Relaxed structures: F-43m CdSe(110) on F-43m AlAs(100)

6 cells of CdSe(110) on 10 of AlAs(100), with [1-10] along [02-1]; the film is strained by +3.7% and −2.2% in the plane and −1.2% along its normal. The learned potential PET-MAD placed the film on the substrate, for up to three pairs of terminations. DFT then relaxed up to 6 Å on each side of the interface, with the rest of the substrate held and the rest of the film rigid, and the same atoms of each slab alone.

The interface (70 Al, 70 As, 66 Cd and 66 Se atoms), relaxed in r2SCAN+rVV10:
272
Lattice="-4.0073 12.0219 0 -12.0219 -4.0073 0 0 0 56" pbc="T T F"
As -6.01 -0.279 7.481
As -10.018 0.286 7.484
As -2.003 0.286 7.484
As -10.017 3.728 7.481
As -2.002 3.728 7.481
As -14.025 4.293 7.484
As -6.011 4.293 7.484
As -14.024 7.735 7.481
As -6.01 7.735 7.481
As -10.018 8.3 7.484
Al -10.015 -2.001 7.66
Al -14.023 2.007 7.66
Al -6.008 2.007 7.66
Al -10.015 6.014 7.66
Al -6.008 10.021 7.66
Al -12.022 -0.003 8.953
Al -8.013 -0.002 8.953
Al -4.008 -0.003 8.953
Al -12.02 4.005 8.953
Al -8.015 4.005 8.953
Al -4.006 4.005 8.953
Al -12.022 8.012 8.953
Al -8.013 8.013 8.953
Al -4.008 8.012 8.953
Al -4.006 12.02 8.953
As -12.007 -2.007 10.403
As -8.03 -2.006 10.403
As -12.037 2.002 10.403
As -8 2 10.403
As -4.022 2.002 10.403
As -12.007 6.007 10.403
As -8.03 6.009 10.403
As -3.993 6.007 10.403
As -8 10.014 10.403
As -4.022 10.016 10.403
Al -10.018 -2.004 11.816
Al -6.011 -2.004 11.816
Al -10.018 2.004 11.816
Al -6.011 2.004 11.816
Al -2.004 2.004 11.816
Al -14.026 6.011 11.816
Al -10.018 6.011 11.816
Al -6.011 6.011 11.816
Al -2.004 6.011 11.816
Al -6.011 10.018 11.816
As -10.018 0 13.233
As -6.011 0 13.233
As -2.004 0 13.233
As -14.026 4.007 13.233
As -10.018 4.007 13.233
As -6.011 4.007 13.233
As -2.004 4.007 13.233
As -14.026 8.015 13.233
As -10.018 8.015 13.233
As -6.011 8.015 13.233
Al -12.022 0 14.649
Al -8.015 0 14.649
Al -4.007 0 14.649
Al 0 0 14.649
Al -12.022 4.007 14.649
Al -8.015 4.007 14.649
Al -4.007 4.007 14.649
Al -12.022 8.015 14.649
Al -8.015 8.015 14.649
Al -4.007 8.015 14.649
As -12.022 -2.004 16.066
As -8.015 -2.004 16.066
As -12.022 2.004 16.066
As -8.015 2.004 16.066
As -4.007 2.004 16.066
As -12.022 6.011 16.066
As -8.015 6.011 16.066
As -4.007 6.011 16.066
As -8.015 10.018 16.066
As -4.007 10.018 16.066
Al -10.018 -2.004 17.483
Al -6.011 -2.004 17.483
Al -10.018 2.004 17.483
Al -6.011 2.004 17.483
Al -2.004 2.004 17.483
Al -14.026 6.011 17.483
Al -10.018 6.011 17.483
Al -6.011 6.011 17.483
Al -2.004 6.011 17.483
Al -6.011 10.018 17.483
As -10.018 0 18.9
As -6.011 0 18.9
As -2.004 0 18.9
As -14.026 4.007 18.9
As -10.018 4.007 18.9
As -6.011 4.007 18.9
As -2.004 4.007 18.9
As -14.026 8.015 18.9
As -10.018 8.015 18.9
As -6.011 8.015 18.9
Al -12.023 -0.001 20.32
Al -8.025 -0.01 20.312
Al -3.993 0.013 20.297
Al -12.03 4 20.31
Al -8.002 3.992 20.286
Al -4.009 4 20.329
Al -16.019 8.013 20.342
Al -12.037 8.049 20.32
Al -8.013 8.012 20.3
Al -4.008 8.02 20.318
As -12.09 1.99 21.741
As -8.017 2.002 21.689
As -3.977 1.99 21.745
As -12.063 6.025 21.67
As -7.982 5.989 21.687
As -7.965 10.026 21.68
As -11.951 -1.983 21.781
As -8.027 -1.977 21.786
As -4.06 6.016 21.753
As -3.967 10.005 21.755
Al -10.031 5.947 23.001
Al -5.935 -1.891 23.103
Al -6.021 1.862 23.112
Al -10.03 2.14 23.088
Al -5.987 9.952 23.132
Al -1.947 1.967 23.153
Al -13.987 5.942 23.201
Al -6.058 6.01 23.205
Al -2.093 6.117 23.201
Al -10.002 -1.982 23.312
As -9.739 7.994 24.349
As -1.851 -0.066 24.524
As -6.07 3.889 24.522
As -10.527 4.097 24.47
As -2.271 3.971 24.571
As -6.293 -0.002 24.67
As -9.912 0.204 24.669
As -14.022 7.944 24.661
As -6.141 8.006 24.698
As -13.858 4.005 24.757
Al -12.152 0.803 25.239
Al -8.355 3.989 25.245
Al -11.804 8.581 25.247
Al -4.062 -0.205 25.388
Al -3.998 7.446 25.53
Cd -8.216 8.345 26.465
Cd -9.615 1.249 27.127
Cd -5.694 3.604 27.121
Cd -5.087 11.271 27.061
Cd -2.159 4.055 27.244
Se -11.696 -2.591 27.274
Se -12.266 1.99 27.335
Se -4.193 5.874 27.4
Se -11.316 9.449 27.386
Se -3.702 -1.145 27.548
Cd -13.58 8.002 27.535
Se -8.411 3.683 27.592
Cd -13.738 3.866 28.813
Se -4.072 9.278 28.806
Se -12.312 6.127 29.004
Se -8.146 7.517 29.007
Cd -7.233 -0.591 29.124
Se -5.866 1.718 29.071
Cd -9.771 5.436 29.09
Cd -5.587 7.125 29.295
Se -9.698 0.245 29.542
Cd -3.511 0.724 29.536
Cd -11.517 -1.642 29.636
Se -2.107 2.926 29.552
Se -13.163 2.711 31.2
Cd -6.635 3.092 31.227
Cd -12.422 7.707 31.181
Cd -8.514 9.036 31.191
Cd -4.375 10.426 31.19
Se -6.959 -2.086 31.312
Se -9.115 4.039 31.284
Se -5.211 5.375 31.262
Se -10.915 -3.446 31.429
Cd -10.645 1.908 31.353
Cd -2.713 4.633 31.445
Se -2.919 -0.879 31.465
Cd -11.567 -1.871 33.42
Cd -7.56 -0.535 33.42
Se -10.069 0.315 33.42
Cd -3.552 0.801 33.42
Se -6.062 1.651 33.42
Se -2.055 2.987 33.42
Cd -13.57 4.14 33.42
Cd -9.563 5.476 33.42
Se -12.073 6.326 33.42
Cd -5.556 6.812 33.42
Se -8.066 7.662 33.42
Se -4.059 8.998 33.42
Se -11.071 -3.358 35.555
Se -7.064 -2.022 35.555
Se -3.057 -0.686 35.555
Cd -10.565 1.803 35.554
Se -13.075 2.653 35.555
Cd -6.558 3.139 35.554
Se -9.068 3.989 35.555
Cd -2.55 4.474 35.554
Se -5.06 5.324 35.555
Cd -12.569 7.814 35.554
Cd -8.561 9.149 35.554
Cd -4.554 10.485 35.554
Cd -11.567 -1.871 37.689
Cd -7.56 -0.535 37.689
Se -10.069 0.315 37.69
Cd -3.552 0.801 37.689
Se -6.062 1.651 37.69
Se -2.055 2.987 37.69
Cd -13.57 4.14 37.689
Cd -9.563 5.476 37.689
Se -12.073 6.326 37.69
Cd -5.556 6.812 37.689
Se -8.066 7.662 37.69
Se -4.059 8.998 37.69
Se -11.071 -3.358 39.824
Se -7.064 -2.022 39.824
Se -3.057 -0.686 39.824
Cd -10.565 1.803 39.824
Se -13.075 2.653 39.824
Cd -6.558 3.139 39.824
Se -9.068 3.989 39.824
Cd -2.55 4.474 39.824
Se -5.06 5.324 39.824
Cd -12.569 7.814 39.824
Cd -8.561 9.149 39.824
Cd -4.554 10.485 39.824
Cd -11.567 -1.871 41.959
Cd -7.56 -0.535 41.959
Se -10.069 0.315 41.959
Cd -3.552 0.801 41.959
Se -6.062 1.651 41.959
Se -2.055 2.987 41.959
Cd -13.57 4.14 41.959
Cd -9.563 5.476 41.959
Se -12.073 6.326 41.959
Cd -5.556 6.812 41.959
Se -8.066 7.662 41.959
Se -4.059 8.998 41.959
Cd -10.582 1.849 44.031
Cd -6.575 3.184 44.031
Cd -2.568 4.52 44.031
Cd -12.586 7.86 44.031
Cd -8.579 9.195 44.031
Cd -4.571 10.531 44.031
Se -11.089 -3.314 44.128
Se -7.082 -1.978 44.128
Se -3.075 -0.642 44.128
Se -13.093 2.697 44.128
Se -9.085 4.033 44.128
Se -5.078 5.369 44.128
Se -10.08 0.336 46.165
Se -6.072 1.672 46.165
Se -2.065 3.007 46.165
Se -12.083 6.347 46.165
Se -8.076 7.682 46.165
Se -4.069 9.018 46.165
Cd -11.578 -1.847 46.343
Cd -7.571 -0.512 46.343
Cd -3.563 0.824 46.343
Cd -13.582 4.164 46.343
Cd -9.574 5.499 46.343
Cd -5.567 6.835 46.343
Cd -10.718 2.261 47.772
Cd -6.71 3.596 47.772
Cd -2.703 4.932 47.772
Cd -12.721 8.272 47.772
Cd -8.714 9.607 47.772
Cd -4.707 10.943 47.772
Se -11.119 -3.215 48.523
Se -7.112 -1.879 48.523
Se -3.104 -0.544 48.523
Se -13.123 2.796 48.523
Se -9.115 4.131 48.523
Se -5.108 5.467 48.523

The strained slab of F-43m CdSe(110) alone (66 Cd and 66 Se atoms), relaxed in r2SCAN+rVV10:
132
Lattice="-4.0073 12.0219 0 -12.0219 -4.0073 0 0 0 35.84" pbc="T T F"
Se -11.107 -3.225 7.088
Se -7.1 -1.889 7.088
Se -3.093 -0.553 7.087
Se -13.111 2.787 7.087
Se -9.104 4.123 7.086
Se -5.097 5.459 7.084
Cd -10.708 2.252 7.841
Cd -6.7 3.588 7.841
Cd -2.693 4.924 7.841
Cd -12.711 8.262 7.84
Cd -8.704 9.598 7.84
Cd -4.696 10.934 7.84
Cd -11.561 -1.853 9.267
Cd -7.554 -0.517 9.266
Cd -3.546 0.819 9.266
Cd -13.565 4.158 9.266
Cd -9.557 5.494 9.265
Cd -5.55 6.83 9.265
Se -10.064 0.328 9.447
Se -6.056 1.664 9.447
Se -2.049 3 9.447
Se -12.067 6.339 9.447
Se -8.06 7.675 9.447
Se -4.053 9.011 9.447
Se -11.072 -3.32 11.481
Se -7.065 -1.984 11.48
Se -3.058 -0.648 11.48
Se -13.076 2.692 11.48
Se -9.069 4.027 11.48
Se -5.062 5.363 11.48
Cd -10.566 1.843 11.58
Cd -6.558 3.179 11.58
Cd -2.551 4.515 11.58
Cd -12.569 7.854 11.58
Cd -8.562 9.19 11.58
Cd -4.554 10.525 11.58
Cd -11.554 -1.877 13.652
Cd -7.546 -0.541 13.652
Se -10.056 0.309 13.652
Cd -3.539 0.795 13.652
Se -6.049 1.645 13.652
Se -2.042 2.981 13.652
Cd -13.557 4.134 13.652
Cd -9.55 5.47 13.652
Se -12.06 6.32 13.652
Cd -5.543 6.806 13.652
Se -8.053 7.656 13.652
Se -4.045 8.992 13.652
Se -11.058 -3.364 15.787
Se -7.051 -2.028 15.787
Se -3.044 -0.693 15.787
Cd -10.552 1.797 15.787
Se -13.062 2.647 15.787
Cd -6.545 3.132 15.787
Se -9.055 3.983 15.787
Cd -2.537 4.468 15.787
Se -5.047 5.318 15.787
Cd -12.556 7.808 15.787
Cd -8.548 9.143 15.787
Cd -4.541 10.479 15.787
Cd -11.554 -1.877 17.921
Cd -7.546 -0.541 17.921
Se -10.056 0.309 17.922
Cd -3.539 0.795 17.921
Se -6.049 1.645 17.922
Se -2.042 2.981 17.922
Cd -13.557 4.134 17.921
Cd -9.55 5.47 17.921
Se -12.06 6.32 17.922
Cd -5.543 6.806 17.921
Se -8.053 7.656 17.922
Se -4.045 8.992 17.922
Se -11.058 -3.364 20.056
Se -7.051 -2.028 20.056
Se -3.044 -0.693 20.056
Cd -10.552 1.797 20.056
Se -13.062 2.647 20.056
Cd -6.545 3.132 20.056
Se -9.055 3.983 20.056
Cd -2.537 4.468 20.056
Se -5.047 5.318 20.056
Cd -12.556 7.808 20.056
Cd -8.548 9.143 20.056
Cd -4.541 10.479 20.056
Cd -11.554 -1.877 22.191
Cd -7.546 -0.541 22.191
Se -10.056 0.309 22.191
Cd -3.539 0.795 22.191
Se -6.049 1.645 22.191
Se -2.042 2.981 22.191
Cd -13.557 4.134 22.191
Cd -9.55 5.47 22.191
Se -12.06 6.32 22.191
Cd -5.543 6.806 22.191
Se -8.053 7.656 22.191
Se -4.045 8.992 22.191
Cd -10.569 1.843 24.263
Cd -6.562 3.178 24.263
Cd -2.555 4.514 24.263
Cd -12.573 7.854 24.263
Cd -8.566 9.189 24.263
Cd -4.558 10.525 24.263
Se -11.076 -3.32 24.36
Se -7.069 -1.984 24.36
Se -3.061 -0.649 24.36
Se -13.08 2.691 24.36
Se -9.072 4.027 24.36
Se -5.065 5.362 24.36
Se -10.067 0.33 26.397
Se -6.059 1.666 26.397
Se -2.052 3.001 26.397
Se -12.07 6.341 26.397
Se -8.063 7.676 26.397
Se -4.056 9.012 26.397
Cd -11.565 -1.853 26.575
Cd -7.558 -0.518 26.575
Cd -3.55 0.818 26.575
Cd -13.569 4.158 26.575
Cd -9.561 5.493 26.575
Cd -5.554 6.829 26.575
Cd -10.705 2.255 28.004
Cd -6.697 3.59 28.004
Cd -2.69 4.926 28.004
Cd -12.708 8.266 28.004
Cd -8.701 9.601 28.004
Cd -4.694 10.937 28.004
Se -11.106 -3.221 28.756
Se -7.098 -1.886 28.756
Se -3.091 -0.55 28.756
Se -13.11 2.79 28.756
Se -9.102 4.125 28.756
Se -5.095 5.461 28.756
